Relaxed structures: P63/mmc Be(0001) on F-43m GaAs(110)

10 cells of Be(0001) on 2 of GaAs(110), with [1-100] along [1-10]; the film is strained by +2.0% and −0.1% in the plane and +0.1% along its normal. The learned potential PET-MAD placed the film on the substrate, for up to three pairs of terminations. DFT then relaxed up to 6 Å on each side of the interface, with the rest of the substrate held and the rest of the film rigid, and the same atoms of each slab alone.

The interface (As24Be60Ga24), relaxed in r2SCAN+rVV10:
108
Lattice="3.9949 0 0 0 11.2994 0 0 0 48" pbc="T T F"
As 3.987 1.229 7.411
As 3.987 6.878 7.411
Ga 1.99 2.421 8.08
Ga 1.99 8.071 8.08
Ga 3.994 0.015 9.564
Ga 3.994 5.665 9.564
As 1.995 4.246 9.664
As 1.995 9.896 9.664
As 3.994 1.387 11.63
As 3.994 7.037 11.63
Ga 1.997 2.811 11.662
Ga 1.997 8.46 11.662
Ga 0 0 13.643
As 1.998 4.237 13.643
Ga 0 5.65 13.643
As 1.998 9.887 13.643
As 0 1.412 15.641
Ga 1.998 2.825 15.641
As 0 7.062 15.641
Ga 1.998 8.475 15.641
Ga 0 0 17.638
As 1.998 4.237 17.638
Ga 0 5.65 17.638
As 1.998 9.887 17.638
As 0 1.412 19.636
Ga 1.998 2.825 19.636
As 0 7.062 19.636
Ga 1.998 8.475 19.636
Ga 0 0 21.633
As 1.998 4.237 21.633
Ga 0 5.65 21.633
As 1.998 9.887 21.633
As 0 1.412 23.631
Ga 1.998 2.825 23.631
As 0 7.062 23.631
Ga 1.998 8.475 23.631
As 1.991 4.243 25.623
Ga 0 5.644 25.622
As 2.001 9.893 25.62
Ga 3.992 11.29 25.617
As 3.934 1.43 27.591
Ga 1.944 2.807 27.599
As 0.055 7.092 27.596
Ga 2.046 8.468 27.604
As 2.115 4.296 29.536
Ga 3.884 0.171 29.65
Ga 0.106 5.809 29.641
As 1.871 9.95 29.557
Be 1.011 2.256 31.641
Be 3.007 3.404 31.594
Be 3.029 7.874 31.644
Be 1.048 9.019 31.583
Be 1.006 0.069 31.742
Be 3.019 1.176 31.687
Be 1.032 4.544 31.661
Be 3.024 5.705 31.748
Be 1.004 6.795 31.697
Be 3.009 10.169 31.656
Be 3.712 2.259 33.45
Be 1.716 3.394 33.436
Be 3.702 4.53 33.439
Be 1.728 7.927 33.441
Be 3.698 9.055 33.416
Be 1.691 10.192 33.443
Be 3.681 0.032 33.479
Be 1.695 1.151 33.486
Be 1.712 5.675 33.463
Be 3.721 6.806 33.496
Be 1.016 0.025 35.244
Be 1.017 2.272 35.241
Be 3.023 3.404 35.226
Be 1.025 4.542 35.228
Be 3.021 5.668 35.245
Be 3.018 7.929 35.239
Be 1.017 9.051 35.222
Be 3.015 10.184 35.228
Be 3.013 1.15 35.256
Be 1.032 6.798 35.254
Be 3.701 0.018 37.026
Be 1.704 1.147 37.026
Be 3.701 2.277 37.026
Be 1.704 3.407 37.026
Be 3.701 4.537 37.026
Be 1.704 5.667 37.026
Be 3.701 6.797 37.026
Be 1.704 7.927 37.026
Be 3.701 9.057 37.026
Be 1.704 10.187 37.026
Be 1.022 0.017 38.811
Be 3.019 1.147 38.811
Be 1.022 2.277 38.811
Be 3.019 3.407 38.811
Be 1.022 4.537 38.811
Be 3.019 5.667 38.811
Be 1.022 6.797 38.811
Be 3.019 7.926 38.811
Be 1.022 9.056 38.811
Be 3.019 10.186 38.811
Be 3.699 0.014 40.636
Be 1.702 1.144 40.636
Be 3.699 2.274 40.636
Be 1.702 3.404 40.636
Be 3.699 4.534 40.636
Be 1.702 5.664 40.636
Be 3.699 6.794 40.636
Be 1.702 7.924 40.636
Be 3.699 9.054 40.636
Be 1.702 10.184 40.636

The strained slab of P63/mmc Be(0001) alone (Be60), relaxed in r2SCAN+rVV10:
60
Lattice="3.9949 0 0 0 11.2994 0 0 0 22.4" pbc="T T F"
Be 1.027 0.026 6.7
Be 3.025 1.156 6.701
Be 1.027 2.287 6.7
Be 3.025 3.416 6.701
Be 1.027 4.545 6.7
Be 3.025 5.675 6.7
Be 1.027 6.805 6.7
Be 3.025 7.935 6.701
Be 1.027 9.065 6.701
Be 3.024 10.195 6.701
Be 3.699 0.024 8.525
Be 1.701 1.154 8.525
Be 3.699 2.284 8.525
Be 1.701 3.414 8.526
Be 3.699 4.544 8.525
Be 1.701 5.673 8.525
Be 3.699 6.803 8.525
Be 1.701 7.933 8.526
Be 3.699 9.063 8.526
Be 1.701 10.194 8.526
Be 1.019 0.022 10.31
Be 3.016 1.152 10.31
Be 1.019 2.282 10.31
Be 3.016 3.412 10.31
Be 1.019 4.542 10.31
Be 3.016 5.672 10.31
Be 1.019 6.802 10.31
Be 3.016 7.932 10.31
Be 1.019 9.062 10.31
Be 3.016 10.192 10.31
Be 3.697 0.022 12.09
Be 1.7 1.153 12.09
Be 3.697 2.282 12.09
Be 1.7 3.412 12.09
Be 3.697 4.542 12.09
Be 1.7 5.672 12.09
Be 3.697 6.802 12.09
Be 1.7 7.932 12.09
Be 3.697 9.062 12.09
Be 1.7 10.192 12.09
Be 1.018 0.022 13.875
Be 3.015 1.152 13.875
Be 1.018 2.282 13.875
Be 3.015 3.412 13.875
Be 1.018 4.542 13.875
Be 3.015 5.672 13.875
Be 1.018 6.802 13.875
Be 3.015 7.932 13.875
Be 1.018 9.062 13.875
Be 3.015 10.191 13.875
Be 3.695 0.019 15.7
Be 1.697 1.149 15.7
Be 3.695 2.279 15.7
Be 1.697 3.409 15.7
Be 3.695 4.539 15.7
Be 1.697 5.669 15.7
Be 3.695 6.799 15.7
Be 1.697 7.929 15.7
Be 3.695 9.059 15.7
Be 1.697 10.189 15.7
